Relaxed structures from a DFT study of an adlayer of NO on Si-terminated tetragonal WSi2(112)

They can include metastable forms and reference structures, such as a clean host or a free molecule. Learned potentials proposed many of the starting structures, and made any amorphous part.

A slab (N10O10Si60W24), relaxed in rev-vdW-DF2 with the first 48 atoms held:
104
Lattice="12.8777 0 0 -3.2607 9.6582 0 0 0 25" pbc="T T F"
Si 3.079 3.092 6
Si 9.518 3.092 6
Si -0.154 6.311 6
Si 6.285 6.311 6
Si 3.051 9.531 6
Si 9.49 9.531 6
Si 5.51 2.3 6.67
Si 11.949 2.3 6.67
Si 2.276 5.519 6.67
Si 8.715 5.519 6.67
Si -0.957 8.739 6.67
Si 5.482 8.739 6.67
W 1.479 1.485 7.322
W 7.918 1.485 7.322
W 4.685 4.705 7.322
W 11.124 4.705 7.322
W 1.451 7.924 7.322
W 7.89 7.924 7.322
Si 3.887 0.671 7.973
Si 10.326 0.671 7.973
Si 0.654 3.89 7.973
Si 7.093 3.89 7.973
Si 3.86 7.109 7.973
Si 10.299 7.109 7.973
Si 3.085 3.098 8.643
Si 9.524 3.098 8.643
Si -0.148 6.317 8.643
Si 6.29 6.317 8.643
Si 3.057 9.537 8.643
Si 9.496 9.537 8.643
W 5.493 2.283 9.294
W 11.932 2.283 9.294
W 2.26 5.503 9.294
W 8.699 5.503 9.294
W -0.973 8.722 9.294
W 5.465 8.722 9.294
Si 1.462 1.468 9.946
Si 7.901 1.468 9.946
Si 4.668 4.688 9.946
Si 11.107 4.688 9.946
Si 1.435 7.907 9.946
Si 7.874 7.907 9.946
Si 3.893 0.676 10.616
Si 10.332 0.676 10.616
Si 0.66 3.896 10.616
Si 7.099 3.896 10.616
Si 3.866 7.115 10.616
Si 10.304 7.115 10.616
W -0.156 6.295 11.178
W 6.281 6.299 11.247
W 3.061 3.08 11.293
W 9.538 3.092 11.336
W 9.502 9.541 11.273
W 3.062 9.572 11.273
Si 11.963 2.262 11.93
Si 5.457 8.754 11.928
Si 5.522 2.279 11.96
Si 8.691 5.511 11.985
Si 2.229 5.565 11.964
Si -0.952 8.67 11.962
Si 11.174 4.758 12.453
Si 1.524 1.474 12.618
Si 7.971 1.511 12.632
Si 7.907 7.931 12.562
Si 4.617 4.614 12.768
Si 1.251 7.716 12.922
W 3.947 0.617 13.214
W 10.388 0.648 13.213
W 0.695 3.829 13.222
W 3.899 7.201 13.173
W 10.288 7.158 13.173
W 7.134 3.944 13.329
Si 6.079 6.253 13.739
Si 3.027 3.293 13.941
Si 2.86 9.351 13.972
Si 9.464 3.499 14.132
Si 9.252 9.284 14.111
Si -0.915 5.56 14.53
N 10.349 2.038 14.606
N 0.54 6.793 14.569
Si -1.056 8.737 14.588
Si 5.47 8.824 14.594
N 3.869 1.921 14.683
Si 1.864 5.538 14.827
O 9.541 6.043 15.045
N 10.359 4.776 15.098
N 3.381 6.497 15.056
N 6.917 6.878 15.122
N 7.339 0.075 15.221
Si -0.044 2.501 15.167
N 0.897 0.122 15.282
Si 6.406 2.445 15.281
Si 7.923 5.481 15.257
N 0.145 4.283 15.472
O 0.107 7.833 15.551
O 4.786 2.191 15.717
O 11.259 2.192 15.695
N 6.62 4.077 15.835
O 6.455 8.036 15.791
O 7.4 1.302 15.994
O 0.975 1.425 15.972
O 1.313 4.803 16.239
O 3.887 6.574 16.186
O 7.91 4.444 16.55

A slab (N10O10Si60W24), relaxed in rev-vdW-DF2 with the first 48 atoms held:
104
Lattice="12.8777 0 0 -3.2607 9.6582 0 0 0 25" pbc="T T F"
Si 3.079 3.092 6
Si 9.518 3.092 6
Si -0.154 6.311 6
Si 6.285 6.311 6
Si 3.051 9.531 6
Si 9.49 9.531 6
Si 5.51 2.3 6.67
Si 11.949 2.3 6.67
Si 2.276 5.519 6.67
Si 8.715 5.519 6.67
Si -0.957 8.739 6.67
Si 5.482 8.739 6.67
W 1.479 1.485 7.322
W 7.918 1.485 7.322
W 4.685 4.705 7.322
W 11.124 4.705 7.322
W 1.451 7.924 7.322
W 7.89 7.924 7.322
Si 3.887 0.671 7.973
Si 10.326 0.671 7.973
Si 0.654 3.89 7.973
Si 7.093 3.89 7.973
Si 3.86 7.109 7.973
Si 10.299 7.109 7.973
Si 3.085 3.098 8.643
Si 9.524 3.098 8.643
Si -0.148 6.317 8.643
Si 6.29 6.317 8.643
Si 3.057 9.537 8.643
Si 9.496 9.537 8.643
W 5.493 2.283 9.294
W 11.932 2.283 9.294
W 2.26 5.503 9.294
W 8.699 5.503 9.294
W -0.973 8.722 9.294
W 5.465 8.722 9.294
Si 1.462 1.468 9.946
Si 7.901 1.468 9.946
Si 4.668 4.688 9.946
Si 11.107 4.688 9.946
Si 1.435 7.907 9.946
Si 7.874 7.907 9.946
Si 3.893 0.676 10.616
Si 10.332 0.676 10.616
Si 0.66 3.896 10.616
Si 7.099 3.896 10.616
Si 3.866 7.115 10.616
Si 10.304 7.115 10.616
W -0.181 6.284 11.198
W 6.298 6.32 11.241
W 3.101 3.063 11.294
W 9.522 3.083 11.281
W 9.499 9.536 11.259
W 3.06 9.576 11.279
Si 11.949 2.25 11.922
Si 2.232 5.546 11.927
Si -0.94 8.659 11.944
Si 5.529 2.319 11.965
Si 8.694 5.536 12.002
Si 5.447 8.761 11.952
Si 1.554 1.461 12.563
Si 11.161 4.751 12.613
Si 7.876 7.949 12.589
Si 7.946 1.533 12.662
Si 4.589 4.631 12.77
Si 1.228 7.69 12.935
W 3.855 7.176 13.108
W 3.963 0.582 13.193
W 0.728 3.852 13.17
W 10.284 7.237 13.248
W 10.348 0.672 13.257
W 7.171 3.94 13.334
Si 6.069 6.226 13.732
Si 9.581 3.373 13.872
Si 2.807 9.241 14.04
Si 9.233 9.358 13.998
Si 2.911 3.203 14.118
N 3.966 1.89 14.645
N 4.021 4.542 14.602
Si 5.347 8.727 14.601
Si -1.029 5.699 14.692
N 0.505 6.808 14.688
Si -0.994 8.837 14.668
N 10.729 2.231 14.768
Si -0.322 2.37 14.789
Si 1.675 5.446 14.861
O 3.31 5.88 14.922
N 9.665 6.487 15.104
N 6.874 6.828 15.113
Si 8.154 5.633 15.186
N 7.283 0.009 15.279
N 0.238 0.733 15.292
O 10.12 1.095 15.305
Si 6.483 2.42 15.295
N -0.12 4.163 15.333
O 0.126 7.882 15.633
O 1.572 0.368 15.747
O 4.87 2.104 15.698
N 6.819 4.045 15.686
O 6.402 8.008 15.762
O 10.702 5.857 15.917
O 7.401 1.243 16.026
O 1.071 4.587 16.19
O 8.067 4.482 16.387

A slab (N12O12Si60W24), relaxed in rev-vdW-DF2 with the first 48 atoms held:
108
Lattice="12.8777 0 0 -3.2607 9.6582 0 0 0 25" pbc="T T F"
Si 3.079 3.092 6
Si 9.518 3.092 6
Si -0.154 6.311 6
Si 6.285 6.311 6
Si 3.051 9.531 6
Si 9.49 9.531 6
Si 5.51 2.3 6.67
Si 11.949 2.3 6.67
Si 2.276 5.519 6.67
Si 8.715 5.519 6.67
Si -0.957 8.739 6.67
Si 5.482 8.739 6.67
W 1.479 1.485 7.322
W 7.918 1.485 7.322
W 4.685 4.705 7.322
W 11.124 4.705 7.322
W 1.451 7.924 7.322
W 7.89 7.924 7.322
Si 3.887 0.671 7.973
Si 10.326 0.671 7.973
Si 0.654 3.89 7.973
Si 7.093 3.89 7.973
Si 3.86 7.109 7.973
Si 10.299 7.109 7.973
Si 3.085 3.098 8.643
Si 9.524 3.098 8.643
Si -0.148 6.317 8.643
Si 6.29 6.317 8.643
Si 3.057 9.537 8.643
Si 9.496 9.537 8.643
W 5.493 2.283 9.294
W 11.932 2.283 9.294
W 2.26 5.503 9.294
W 8.699 5.503 9.294
W -0.973 8.722 9.294
W 5.465 8.722 9.294
Si 1.462 1.468 9.946
Si 7.901 1.468 9.946
Si 4.668 4.688 9.946
Si 11.107 4.688 9.946
Si 1.435 7.907 9.946
Si 7.874 7.907 9.946
Si 3.893 0.676 10.616
Si 10.332 0.676 10.616
Si 0.66 3.896 10.616
Si 7.099 3.896 10.616
Si 3.866 7.115 10.616
Si 10.304 7.115 10.616
W 3.061 3.08 11.23
W 9.523 3.084 11.206
W 6.298 6.335 11.242
W -0.176 6.3 11.251
W 3.074 9.529 11.27
W 9.499 9.54 11.259
Si 11.923 2.268 11.946
Si 5.575 2.296 11.979
Si 8.717 5.554 11.985
Si -1.011 8.765 12.045
Si 5.476 8.752 11.986
Si 2.225 5.49 12.059
Si 10.993 4.814 12.402
Si 7.908 8.008 12.535
Si 7.957 1.432 12.742
Si 1.362 1.495 12.748
Si 4.625 4.529 12.702
Si 1.163 7.815 12.789
W 10.383 0.724 13.185
W 4.018 0.755 13.194
W 0.554 3.938 13.232
W 7.256 3.95 13.213
W 3.969 7.014 13.207
W 10.266 7.182 13.156
Si 6.281 6.245 13.712
Si 2.803 9.216 13.884
N 11.258 4.286 14.108
Si 2.708 2.929 14.21
Si 9.09 9.463 14.278
N 3.993 4.101 14.38
Si 9.547 3.674 14.476
Si -0.775 5.975 14.476
N 7.547 0.4 14.56
N 0.945 0.835 14.606
N 0.657 7.201 14.593
N 10.095 2.015 14.711
N 6.451 3.365 14.943
O 3.725 5.455 14.917
N 9.84 8.032 14.927
Si 5.304 8.477 14.931
Si 5.561 1.832 15.045
Si 2.144 6.2 14.988
N 3.076 7.774 15.054
Si -0.821 9.389 15.082
N 3.226 1.397 15.246
Si -0.409 2.955 15.211
N 7.084 6.771 15.184
N 0.198 4.722 15.449
Si 7.747 5.179 15.41
O 0.51 8.316 15.538
O 6.973 1.064 15.711
O 0.7 1.76 15.747
O 11.087 2.229 15.836
O 6.735 8.028 15.81
O -1.9 8.276 15.837
O 9.247 4.659 15.858
O 6.615 4.093 16.14
O 1.433 5.123 16.107
O 4.147 7.938 16.056
O 4.325 1.689 16.174

A slab (N12O12Si60W24), relaxed in rev-vdW-DF2 with the first 48 atoms held:
108
Lattice="12.8777 0 0 -3.2607 9.6582 0 0 0 25" pbc="T T F"
Si 3.079 3.092 6
Si 9.518 3.092 6
Si -0.154 6.311 6
Si 6.285 6.311 6
Si 3.051 9.531 6
Si 9.49 9.531 6
Si 5.51 2.3 6.67
Si 11.949 2.3 6.67
Si 2.276 5.519 6.67
Si 8.715 5.519 6.67
Si -0.957 8.739 6.67
Si 5.482 8.739 6.67
W 1.479 1.485 7.322
W 7.918 1.485 7.322
W 4.685 4.705 7.322
W 11.124 4.705 7.322
W 1.451 7.924 7.322
W 7.89 7.924 7.322
Si 3.887 0.671 7.973
Si 10.326 0.671 7.973
Si 0.654 3.89 7.973
Si 7.093 3.89 7.973
Si 3.86 7.109 7.973
Si 10.299 7.109 7.973
Si 3.085 3.098 8.643
Si 9.524 3.098 8.643
Si -0.148 6.317 8.643
Si 6.29 6.317 8.643
Si 3.057 9.537 8.643
Si 9.496 9.537 8.643
W 5.493 2.283 9.294
W 11.932 2.283 9.294
W 2.26 5.503 9.294
W 8.699 5.503 9.294
W -0.973 8.722 9.294
W 5.465 8.722 9.294
Si 1.462 1.468 9.946
Si 7.901 1.468 9.946
Si 4.668 4.688 9.946
Si 11.107 4.688 9.946
Si 1.435 7.907 9.946
Si 7.874 7.907 9.946
Si 3.893 0.676 10.616
Si 10.332 0.676 10.616
Si 0.66 3.896 10.616
Si 7.099 3.896 10.616
Si 3.866 7.115 10.616
Si 10.304 7.115 10.616
W 3.055 3.098 11.229
W 6.309 6.333 11.215
W 3.044 9.54 11.235
W 9.541 3.075 11.26
W -0.161 6.331 11.254
W 9.516 9.535 11.265
Si 2.271 5.544 11.936
Si 5.488 8.734 11.94
Si 5.482 2.343 11.991
Si 11.959 2.278 12.002
Si 8.725 5.517 11.985
Si -0.968 8.767 12.091
Si 11.038 4.714 12.646
Si 7.913 7.932 12.551
Si 1.491 1.544 12.713
Si 1.365 7.903 12.665
Si 7.827 1.313 12.781
W 10.385 0.635 13.142
W 0.64 3.93 13.103
Si 4.287 4.476 13.061
W 3.931 7.109 13.131
W 4.041 0.719 13.228
W 7.141 3.922 13.168
W 10.311 7.164 13.161
Si 6.071 6.124 13.714
Si 9.31 3.021 13.884
Si -0.512 6.206 14.138
Si 2.733 9.123 14.16
Si 9.151 9.545 14.222
N 10.503 4.224 14.5
N 7.504 0.359 14.597
N 0.976 0.919 14.601
N 0.884 7.203 14.567
N 3.672 3.934 14.716
N 10.031 1.691 14.796
Si 2.301 2.779 14.755
N 7.173 6.734 14.947
N 9.901 8.115 14.876
Si 5.316 8.425 14.91
Si -0.831 3.197 14.993
N 6.399 3.525 15.027
Si 5.559 1.951 15.086
Si 8.075 5.201 15.092
Si 2.376 6.096 15.07
Si -0.776 9.314 15.079
N 0.024 4.787 15.168
N 3.258 1.288 15.322
N 3.143 7.695 15.29
O 9.751 5.169 15.456
O 0.555 8.242 15.547
O 0.82 2.05 15.608
O 3.664 5.053 15.631
O 6.836 7.991 15.626
O 7.018 1.178 15.689
O 11.129 2.004 15.766
O 1.293 4.932 15.846
O -1.93 8.354 15.883
O 7.068 4.139 16.1
O 4.359 1.594 16.232
O 4.292 7.889 16.152

A slab (N12O12Si60W24), relaxed in rev-vdW-DF2 with the first 48 atoms held:
108
Lattice="12.8777 0 0 -3.2607 9.6582 0 0 0 25" pbc="T T F"
Si 3.079 3.092 6
Si 9.518 3.092 6
Si -0.154 6.311 6
Si 6.285 6.311 6
Si 3.051 9.531 6
Si 9.49 9.531 6
Si 5.51 2.3 6.67
Si 11.949 2.3 6.67
Si 2.276 5.519 6.67
Si 8.715 5.519 6.67
Si -0.957 8.739 6.67
Si 5.482 8.739 6.67
W 1.479 1.485 7.322
W 7.918 1.485 7.322
W 4.685 4.705 7.322
W 11.124 4.705 7.322
W 1.451 7.924 7.322
W 7.89 7.924 7.322
Si 3.887 0.671 7.973
Si 10.326 0.671 7.973
Si 0.654 3.89 7.973
Si 7.093 3.89 7.973
Si 3.86 7.109 7.973
Si 10.299 7.109 7.973
Si 3.085 3.098 8.643
Si 9.524 3.098 8.643
Si -0.148 6.317 8.643
Si 6.29 6.317 8.643
Si 3.057 9.537 8.643
Si 9.496 9.537 8.643
W 5.493 2.283 9.294
W 11.932 2.283 9.294
W 2.26 5.503 9.294
W 8.699 5.503 9.294
W -0.973 8.722 9.294
W 5.465 8.722 9.294
Si 1.462 1.468 9.946
Si 7.901 1.468 9.946
Si 4.668 4.688 9.946
Si 11.107 4.688 9.946
Si 1.435 7.907 9.946
Si 7.874 7.907 9.946
Si 3.893 0.676 10.616
Si 10.332 0.676 10.616
Si 0.66 3.896 10.616
Si 7.099 3.896 10.616
Si 3.866 7.115 10.616
Si 10.304 7.115 10.616
W 3.079 3.07 11.217
W 9.518 3.121 11.224
W 3.062 9.53 11.234
W -0.188 6.279 11.261
W 6.31 6.332 11.259
W 9.506 9.531 11.277
Si 8.71 5.534 11.9
Si 11.961 2.244 12.024
Si 5.582 2.28 11.959
Si 2.287 5.491 11.958
Si -1.037 8.716 12.001
Si 5.433 8.762 12.023
Si 11.234 4.556 12.46
Si 7.843 8.015 12.499
Si 1.501 1.473 12.633
Si 7.889 1.475 12.733
Si 4.687 4.514 12.694
Si 1.115 7.743 12.793
W 4.017 0.654 13.153
W 10.35 0.797 13.189
W 0.774 3.89 13.238
W 3.95 7.003 13.199
W 10.185 7.138 13.184
W 7.228 3.986 13.272
Si 6.284 6.231 13.798
Si 2.762 9.078 13.866
N 10.637 5.238 14.096
Si 9.14 9.536 14.096
Si 2.825 2.813 14.271
N 4.067 4.032 14.358
Si -0.569 5.684 14.363
N 10.194 2.364 14.513
Si 9.435 3.945 14.541
N 7.182 0.603 14.563
N 0.534 7.07 14.597
N 1.02 0.665 14.718
Si 2.078 5.948 14.845
Si 5.716 1.695 14.872
O 3.735 5.362 14.88
N 9.539 7.957 14.858
Si -0.736 9.289 14.926
N 6.566 3.191 15.01
N 2.921 7.619 15.029
O 8.47 0.195 15.207
N 3.356 1.285 15.245
Si -0.193 2.767 15.161
O -1.916 7.831 15.159
Si 5.16 8.131 15.161
N 6.563 7.149 15.297
N 0.196 4.514 15.496
O 0.366 8.13 15.616
O 11.125 2.555 15.681
Si 7.588 5.035 15.743
O 0.708 1.542 15.874
O 4.558 1.478 16.085
O 9.058 4.424 16.12
O 1.405 5.024 16.145
O 6.362 3.987 16.205
O 3.865 7.81 16.181
O 7.419 6.596 16.325

A slab (N16O16Si60W24), relaxed in rev-vdW-DF2 with the first 48 atoms held:
116
Lattice="12.8777 0 0 -3.2607 9.6582 0 0 0 25" pbc="T T F"
Si 3.079 3.092 6
Si 9.518 3.092 6
Si -0.154 6.311 6
Si 6.285 6.311 6
Si 3.051 9.531 6
Si 9.49 9.531 6
Si 5.51 2.3 6.67
Si 11.949 2.3 6.67
Si 2.276 5.519 6.67
Si 8.715 5.519 6.67
Si -0.957 8.739 6.67
Si 5.482 8.739 6.67
W 1.479 1.485 7.322
W 7.918 1.485 7.322
W 4.685 4.705 7.322
W 11.124 4.705 7.322
W 1.451 7.924 7.322
W 7.89 7.924 7.322
Si 3.887 0.671 7.973
Si 10.326 0.671 7.973
Si 0.654 3.89 7.973
Si 7.093 3.89 7.973
Si 3.86 7.109 7.973
Si 10.299 7.109 7.973
Si 3.085 3.098 8.643
Si 9.524 3.098 8.643
Si -0.148 6.317 8.643
Si 6.29 6.317 8.643
Si 3.057 9.537 8.643
Si 9.496 9.537 8.643
W 5.493 2.283 9.294
W 11.932 2.283 9.294
W 2.26 5.503 9.294
W 8.699 5.503 9.294
W -0.973 8.722 9.294
W 5.465 8.722 9.294
Si 1.462 1.468 9.946
Si 7.901 1.468 9.946
Si 4.668 4.688 9.946
Si 11.107 4.688 9.946
Si 1.435 7.907 9.946
Si 7.874 7.907 9.946
Si 3.893 0.676 10.616
Si 10.332 0.676 10.616
Si 0.66 3.896 10.616
Si 7.099 3.896 10.616
Si 3.866 7.115 10.616
Si 10.304 7.115 10.616
W -0.157 6.305 11.207
W 6.321 6.372 11.236
W 3.031 9.539 11.221
W 3.106 3.069 11.254
W 9.505 3.11 11.282
W 9.499 9.53 11.377
Si 2.26 5.454 11.928
Si 8.699 5.549 11.934
Si 11.936 2.216 12.02
Si 5.427 8.756 11.98
Si 5.503 2.356 12.056
Si -0.943 8.688 12.067
Si -1.524 4.635 12.407
Si 1.405 7.888 12.54
Si 1.601 1.501 12.579
Si 7.849 1.457 12.649
Si 7.987 7.836 12.554
Si 4.316 4.5 13.139
W 3.768 7.045 13.053
W 4.044 0.629 13.22
W 10.276 0.744 13.225
W 0.714 3.747 13.213
W 10.436 7.005 13.224
W 7.173 4.04 13.253
Si 5.966 6.178 13.716
Si 9.595 3.94 13.914
Si 9.638 9.22 14.026
Si 2.786 9.058 14.089
N 7.277 0.672 14.415
N 10.231 2.42 14.453
N 7.999 9.444 14.656
Si 5.793 1.808 14.837
N 3.786 4.027 14.799
N 10.3 5.39 14.804
N -1.356 7.536 14.805
O 8.65 0.352 14.955
N 6.793 3.212 15.02
O 1.398 4.742 14.988
Si 2.597 2.781 15.082
N 6.37 7.186 15.083
Si -0.215 2.598 15.152
N 0.005 4.488 15.221
Si 2.363 6.317 15.166
N 3.343 7.831 15.236
Si -0.507 9.099 15.177
N 1.056 0.179 15.304
N 3.481 1.19 15.325
Si 7.738 5.203 15.479
O 11.074 2.451 15.636
O 3.625 5.194 15.698
Si -0.847 6.087 15.696
O 9.23 5.887 15.76
N 0.814 6.902 15.821
Si 5.807 8.642 15.938
O 7.537 9.264 15.908
O 0.614 1.353 16.047
O 4.732 1.48 16.112
O 7.337 3.721 16.243
O 6.742 6.326 16.234
O 0.656 8.307 16.179
O 4.218 8.159 16.339
N 2.045 3.195 16.959
O -1.257 5.986 17.3
O 2.72 2.768 17.826
N 10.693 4.814 17.783
N 6.021 8.767 17.859
O 9.768 0.103 18.287
O 10.453 4.943 18.901

A slab (N16O16Si60W24), relaxed in rev-vdW-DF2 with the first 48 atoms held:
116
Lattice="12.8777 0 0 -3.2607 9.6582 0 0 0 25" pbc="T T F"
Si 3.079 3.092 6
Si 9.518 3.092 6
Si -0.154 6.311 6
Si 6.285 6.311 6
Si 3.051 9.531 6
Si 9.49 9.531 6
Si 5.51 2.3 6.67
Si 11.949 2.3 6.67
Si 2.276 5.519 6.67
Si 8.715 5.519 6.67
Si -0.957 8.739 6.67
Si 5.482 8.739 6.67
W 1.479 1.485 7.322
W 7.918 1.485 7.322
W 4.685 4.705 7.322
W 11.124 4.705 7.322
W 1.451 7.924 7.322
W 7.89 7.924 7.322
Si 3.887 0.671 7.973
Si 10.326 0.671 7.973
Si 0.654 3.89 7.973
Si 7.093 3.89 7.973
Si 3.86 7.109 7.973
Si 10.299 7.109 7.973
Si 3.085 3.098 8.643
Si 9.524 3.098 8.643
Si -0.148 6.317 8.643
Si 6.29 6.317 8.643
Si 3.057 9.537 8.643
Si 9.496 9.537 8.643
W 5.493 2.283 9.294
W 11.932 2.283 9.294
W 2.26 5.503 9.294
W 8.699 5.503 9.294
W -0.973 8.722 9.294
W 5.465 8.722 9.294
Si 1.462 1.468 9.946
Si 7.901 1.468 9.946
Si 4.668 4.688 9.946
Si 11.107 4.688 9.946
Si 1.435 7.907 9.946
Si 7.874 7.907 9.946
Si 3.893 0.676 10.616
Si 10.332 0.676 10.616
Si 0.66 3.896 10.616
Si 7.099 3.896 10.616
Si 3.866 7.115 10.616
Si 10.304 7.115 10.616
W 3.068 3.074 11.199
W 3.058 9.527 11.226
W 9.527 3.11 11.291
W -0.153 6.315 11.268
W 6.302 6.344 11.257
W 9.495 9.522 11.469
Si 8.675 5.547 11.889
Si 5.55 2.308 11.952
Si 2.265 5.482 12.021
Si -0.959 8.724 11.98
Si 5.414 8.745 12.011
Si 11.929 2.226 12.071
Si 11.258 4.633 12.359
Si 1.553 1.521 12.567
Si 7.917 7.896 12.594
Si 7.843 1.478 12.691
Si 4.61 4.516 12.738
Si 1.188 7.824 12.816
W 3.916 6.969 13.149
W 10.322 6.974 13.137
W 10.27 0.74 13.243
W 4.04 0.792 13.168
W 0.685 3.864 13.222
W 7.162 4.019 13.2
Si 9.509 3.728 13.915
Si 6.202 6.289 13.863
Si 2.831 9.15 13.856
Si 2.788 2.771 14.297
Si 9.611 9.612 14.253
N 3.984 4.061 14.437
Si -0.641 5.907 14.398
N 7.238 0.712 14.471
N 10.294 2.339 14.533
N 10.467 5.204 14.611
N 0.646 7.235 14.607
N -2.025 8.352 14.589
N 7.928 9.341 14.694
Si 5.716 1.791 14.835
O 3.729 5.443 14.922
O 8.569 0.37 15.037
N 6.578 3.297 14.965
O 9.503 6.186 15.004
Si 2.202 6.294 14.998
N 3.222 7.82 15.041
N 3.371 1.247 15.33
Si -0.167 2.973 15.281
N 0.244 4.744 15.428
N 6.278 7.011 15.436
N 0.902 0.805 15.5
Si 8.004 5.172 15.541
O 0.574 8.353 15.529
Si -0.865 9.367 15.525
O 11.162 2.456 15.668
O 7.39 9.251 15.935
Si 5.669 8.596 15.982
O 4.635 1.487 16.111
O 6.755 4.025 16.106
O 1.463 5.25 16.132
O -1.827 8.027 16.092
O 4.019 8.171 16.233
O 0.775 2.006 16.27
O 7.424 6.584 16.261
N 9.322 4.54 16.903
N 3.632 3.647 17.218
O 4.243 4.505 17.622
O 9.073 3.692 17.687
N 5.812 8.732 17.886
O 9.353 0.15 18.318
